Relaxed structures: Cmcm NiB(110) on P4/nmm WO3(001)

8 cells of NiB(110) on 3 of WO3(001), with [1-10] along [110]; the film is strained by −4.6% and −5.0% in the plane and +5.9% along its normal. The learned potential PET-MAD placed the film on the substrate, for up to three pairs of terminations. DFT then relaxed up to 6 Å on each side of the interface, with the rest of the substrate held and the rest of the film rigid, and the same atoms of each slab alone.

The interface (64 B, 64 Ni, 108 O and 36 W atoms), relaxed in r2SCAN+rVV10:
272
Lattice="5.3025 5.3025 0 -10.6049 5.3025 0 0 0 48" pbc="T T F"
O 0 2.65 6.627
O -5.303 7.953 6.627
O 0 7.953 6.627
W -5.297 2.653 8.312
W 0.006 2.653 8.312
W -5.297 7.955 8.312
O -1.353 1.298 8.589
O -6.662 3.998 8.577
O -3.957 4.006 8.577
O -1.36 3.998 8.577
O 1.346 4.006 8.577
O 3.942 3.998 8.577
O -9.254 6.601 8.587
O -6.656 6.601 8.589
O -3.952 6.601 8.587
O -1.353 6.601 8.589
O 1.351 6.601 8.587
O -3.957 9.309 8.577
W -7.949 5.304 9.003
W -2.647 5.304 9.003
W 2.656 5.304 9.003
O -5.305 2.655 10.635
O -0.003 2.655 10.635
O -5.305 7.958 10.635
O -7.952 5.3 10.721
O -2.65 5.3 10.721
O 2.653 5.3 10.721
W -5.302 2.651 12.39
W 0 2.651 12.39
W -5.302 7.954 12.39
O -1.326 1.326 12.646
O 1.326 1.326 12.646
O -6.628 3.977 12.646
O -3.977 3.977 12.646
O -1.326 3.977 12.646
O 1.326 3.977 12.646
O 3.977 3.977 12.646
O -6.628 6.628 12.646
O -3.977 6.628 12.646
O -1.326 6.628 12.646
O 1.326 6.628 12.646
O -3.977 9.279 12.646
W -7.954 5.303 12.903
W -2.651 5.303 12.903
W 2.651 5.303 12.903
O -5.302 2.651 14.557
O 0 2.651 14.557
O -5.302 7.954 14.557
O -7.954 5.303 14.656
O -2.651 5.303 14.656
O 2.651 5.303 14.656
W -5.302 2.651 16.31
W 0 2.651 16.31
W -5.302 7.954 16.31
O -1.326 1.326 16.567
O 1.326 1.326 16.567
O -6.628 3.977 16.567
O -3.977 3.977 16.567
O -1.326 3.977 16.567
O 1.326 3.977 16.567
O 3.977 3.977 16.567
O -6.628 6.628 16.567
O -3.977 6.628 16.567
O -1.326 6.628 16.567
O 1.326 6.628 16.567
O -3.977 9.279 16.567
W -7.954 5.303 16.823
W -2.651 5.303 16.823
W 2.651 5.303 16.823
O -5.302 2.651 18.477
O 0 2.651 18.477
O -5.302 7.954 18.477
O -7.954 5.303 18.576
O -2.651 5.303 18.576
O 2.651 5.303 18.576
W -5.302 2.651 20.23
W 0 2.651 20.23
W -5.302 7.954 20.23
O -1.326 1.326 20.487
O 1.326 1.326 20.487
O -6.628 3.977 20.487
O -3.977 3.977 20.487
O -1.326 3.977 20.487
O 1.326 3.977 20.487
O 3.977 3.977 20.487
O -6.628 6.628 20.487
O -3.977 6.628 20.487
O -1.326 6.628 20.487
O 1.326 6.628 20.487
O -3.977 9.279 20.487
W -7.954 5.303 20.744
W -2.651 5.303 20.744
W 2.651 5.303 20.744
O -5.302 2.651 22.398
O 0 2.651 22.398
O -5.302 7.954 22.398
O -7.954 5.303 22.497
O -2.651 5.303 22.497
O 2.651 5.303 22.497
W -5.302 2.651 24.151
W 0 2.651 24.151
W -5.302 7.954 24.151
O -1.326 1.326 24.407
O 1.326 1.326 24.407
O -6.628 3.977 24.407
O -3.977 3.977 24.407
O -1.326 3.977 24.407
O 1.326 3.977 24.407
O 3.977 3.977 24.407
O -6.628 6.628 24.407
O -3.977 6.628 24.407
O -1.326 6.628 24.407
O 1.326 6.628 24.407
O -3.977 9.279 24.407
W -2.646 5.316 24.538
W 2.665 5.307 24.538
W -7.94 5.316 24.613
O -0.076 2.498 26.332
O -5.54 7.719 26.32
O -0.157 7.879 26.33
O -7.867 5.388 26.435
O 2.81 5.352 26.44
O -2.599 5.457 26.441
O -4.031 9.221 27.898
W -5.289 2.666 28.045
W 0.017 2.665 28.047
W -5.316 7.94 28.015
O -1.278 4.01 28.223
O 1.361 6.673 28.212
O -3.997 3.997 28.256
O 1.355 3.951 28.257
W -2.615 5.348 28.302
W 2.7 5.339 28.3
O 1.295 1.329 28.397
O -6.623 3.946 28.397
W -7.968 5.285 28.409
O -3.982 6.685 28.504
O -6.568 9.274 28.506
O -6.635 6.619 28.739
O -1.302 1.424 28.859
O -1.224 6.649 28.855
O -8.468 4.788 30.088
O -2.67 4.972 30.208
O 2.318 5.286 30.208
Ni -1.364 1.88 31.053
Ni -3.599 3.595 31.079
Ni 0.949 4.346 31.078
Ni -0.766 6.586 31.056
Ni -10.02 5.148 31.228
Ni -2.804 8.536 31.228
Ni -5.456 5.856 31.273
Ni -7.398 7.796 31.272
B -2.216 5.205 31.512
B 2.555 5.734 31.513
B -4.781 2.419 31.958
B -0.229 3.167 31.96
B -6.776 4.495 32.023
B -8.758 6.476 32.026
B -4.107 7.13 31.965
B -6.122 9.146 31.968
B -3.068 2.062 32.162
B 1.477 2.828 32.184
B -5.123 4.125 32.178
B -0.588 4.881 32.158
B 4.185 5.522 32.199
B -2.429 6.835 32.197
B -7.103 6.149 32.285
B -4.462 8.792 32.284
Ni -1.89 3.526 32.982
Ni 2.777 4.211 33.028
Ni -3.739 5.425 33.026
Ni 0.878 6.058 32.978
Ni 0.152 1.502 33.092
Ni -5.785 7.466 33.148
Ni -1.144 8.102 33.091
Ni -8.44 4.812 33.203
Ni -4.125 3.104 33.947
Ni 0.457 3.822 33.948
Ni -2.158 1.197 33.987
Ni -6.083 5.129 33.996
Ni -1.451 5.793 33.987
Ni -8.124 7.169 33.996
Ni -3.448 7.77 33.988
Ni -5.482 9.803 33.989
B -2.845 4.431 34.731
B 1.786 5.103 34.731
B -0.874 2.464 34.773
B -7.462 3.778 34.8
B -9.472 5.787 34.8
B -4.81 6.428 34.79
B -0.181 7.074 34.772
B -6.823 8.44 34.791
B 0.784 2.14 35.143
B -5.808 3.428 35.141
B -1.193 4.116 35.142
B 3.441 4.791 35.138
B -3.156 6.085 35.138
B 1.471 6.755 35.143
B -5.164 8.087 35.148
B -7.804 5.445 35.165
Ni -0.558 0.765 35.972
Ni -2.552 2.763 35.96
Ni 2.085 3.428 35.955
Ni -4.517 4.728 35.953
Ni 0.12 5.393 35.96
Ni -6.517 6.731 35.974
Ni -1.877 7.386 35.971
Ni -3.87 9.378 35.962
Ni -0.218 3.09 36.833
Ni -6.846 4.415 36.833
Ni -2.206 5.078 36.833
Ni 2.433 5.741 36.833
Ni -8.834 6.404 36.833
Ni -4.195 7.066 36.833
Ni 0.445 7.729 36.833
Ni -6.183 9.055 36.833
B -1.573 1.727 37.633
B -3.562 3.715 37.633
B 1.078 4.378 37.633
B -5.55 5.704 37.633
B -0.911 6.367 37.633
B -7.539 7.692 37.633
B -2.899 8.355 37.633
B -4.887 10.344 37.633
B 0.087 1.401 38.019
B -1.901 3.39 38.019
B 2.738 4.053 38.019
B -8.529 4.716 38.019
B -3.889 5.378 38.019
B 0.75 6.041 38.019
B -5.878 7.367 38.019
B -1.238 8.03 38.019
Ni -3.253 2.038 38.812
Ni 1.386 2.701 38.812
Ni -5.242 4.027 38.812
Ni -0.602 4.689 38.812
Ni 4.037 5.352 38.812
Ni -7.23 6.015 38.812
Ni -2.591 6.678 38.812
Ni -4.579 8.666 38.812
Ni -0.942 2.362 39.653
Ni -2.93 4.351 39.653
Ni 1.709 5.013 39.653
Ni -9.558 5.676 39.653
Ni -4.919 6.339 39.653
Ni -0.279 7.002 39.653
Ni -6.907 8.327 39.653
Ni -2.268 8.99 39.653
B -4.26 3.023 40.551
B 0.38 3.686 40.551
B -6.249 5.011 40.551
B -1.609 5.674 40.551
B 3.031 6.337 40.551
B -8.237 7 40.551
B -3.597 7.662 40.551
B -5.586 9.651 40.551
B -0.594 0.725 40.866
B -2.583 2.713 40.866
B 2.057 3.376 40.866
B -4.571 4.702 40.866
B 0.069 5.364 40.866
B -6.559 6.69 40.866
B -1.92 7.353 40.866
B -3.908 9.341 40.866
Ni 0.703 2.019 41.47
Ni -5.925 3.345 41.47
Ni -1.285 4.008 41.47
Ni 3.354 4.67 41.47
Ni -7.913 5.333 41.47
Ni -3.274 5.996 41.47
Ni 1.366 6.659 41.47
Ni -5.262 7.984 41.47

The strained slab of Cmcm NiB(110) alone (64 B and 64 Ni atoms), relaxed in r2SCAN+rVV10:
128
Lattice="5.3025 5.3025 0 -10.6049 5.3025 0 0 0 24" pbc="T T F"
Ni -1.436 1.876 6.869
Ni -3.424 3.865 6.869
Ni 1.216 4.527 6.869
Ni -10.052 5.19 6.869
Ni -5.412 5.853 6.869
Ni -0.773 6.516 6.869
Ni -7.401 7.841 6.869
Ni -2.761 8.504 6.869
B -4.777 2.511 7.521
B -0.138 3.174 7.521
B -6.766 4.499 7.521
B -2.126 5.162 7.521
B 2.513 5.825 7.521
B -8.754 6.488 7.521
B -4.114 7.151 7.521
B -6.103 9.139 7.521
B -3.114 2.187 7.778
B 1.526 2.85 7.777
B -5.103 4.176 7.777
B -0.463 4.838 7.777
B 4.177 5.501 7.777
B -7.091 6.164 7.777
B -2.451 6.827 7.778
B -4.439 8.815 7.777
Ni 0.2 1.525 8.688
Ni -1.788 3.514 8.688
Ni 2.852 4.177 8.688
Ni -8.416 4.839 8.688
Ni -3.777 5.502 8.688
Ni 0.863 6.165 8.688
Ni -5.765 7.49 8.688
Ni -1.125 8.153 8.688
Ni -2.121 1.192 9.565
Ni -4.11 3.18 9.565
Ni 0.53 3.843 9.565
Ni -6.098 5.168 9.566
Ni -1.458 5.831 9.565
Ni -8.087 7.157 9.565
Ni -3.447 7.82 9.566
Ni -5.435 9.808 9.565
B -0.828 2.481 10.373
B -7.456 3.806 10.373
B -2.817 4.469 10.373
B 1.823 5.132 10.373
B -9.445 5.795 10.373
B -4.805 6.457 10.373
B -0.166 7.12 10.373
B -6.794 8.446 10.373
B 0.825 2.145 10.736
B -5.803 3.471 10.736
B -1.164 4.134 10.736
B 3.476 4.797 10.736
B -7.792 5.459 10.736
B -3.152 6.122 10.736
B 1.488 6.785 10.736
B -5.14 8.111 10.736
Ni -0.534 0.781 11.557
Ni -2.523 2.77 11.558
Ni 2.117 3.433 11.558
Ni -4.511 4.758 11.558
Ni 0.128 5.421 11.558
Ni -6.5 6.747 11.558
Ni -1.86 7.41 11.558
Ni -3.848 9.398 11.558
Ni -4.839 2.443 12.424
Ni -0.2 3.106 12.424
Ni -6.828 4.432 12.424
Ni -2.188 5.094 12.424
Ni 2.452 5.757 12.424
Ni -8.816 6.42 12.424
Ni -4.176 7.083 12.424
Ni -6.165 9.071 12.424
B -1.555 1.743 13.224
B -3.544 3.732 13.224
B 1.096 4.395 13.224
B -5.532 5.72 13.224
B -0.892 6.383 13.224
B -7.521 7.709 13.224
B -2.881 8.371 13.224
B -4.869 10.36 13.224
B 0.105 1.418 13.61
B -1.883 3.406 13.61
B 2.757 4.069 13.61
B -8.511 4.732 13.61
B -3.871 5.395 13.61
B 0.768 6.058 13.61
B -5.86 7.383 13.61
B -1.22 8.046 13.61
Ni -3.235 2.055 14.403
Ni 1.404 2.717 14.403
Ni -5.224 4.043 14.403
Ni -0.584 4.706 14.403
Ni 4.056 5.369 14.403
Ni -7.212 6.031 14.403
Ni -2.572 6.694 14.403
Ni -4.561 8.683 14.403
Ni -0.924 2.379 15.244
Ni -2.912 4.367 15.244
Ni 1.727 5.03 15.244
Ni -9.54 5.693 15.244
Ni -4.901 6.356 15.244
Ni -0.261 7.018 15.244
Ni -6.889 8.344 15.244
Ni -2.249 9.007 15.244
B -4.242 3.039 16.142
B 0.398 3.702 16.142
B -6.23 5.028 16.142
B -1.591 5.691 16.142
B 3.049 6.353 16.142
B -8.219 7.016 16.142
B -3.579 7.679 16.142
B -5.568 9.667 16.142
B -0.576 0.741 16.457
B -2.564 2.73 16.457
B 2.075 3.393 16.457
B -4.553 4.718 16.457
B 0.087 5.381 16.457
B -6.541 6.707 16.457
B -1.902 7.369 16.457
B -3.89 9.358 16.457
Ni 0.721 2.036 17.061
Ni -5.907 3.361 17.061
Ni -1.267 4.024 17.061
Ni 3.373 4.687 17.061
Ni -7.895 5.35 17.061
Ni -3.256 6.012 17.061
Ni 1.384 6.675 17.061
Ni -5.244 8.001 17.061
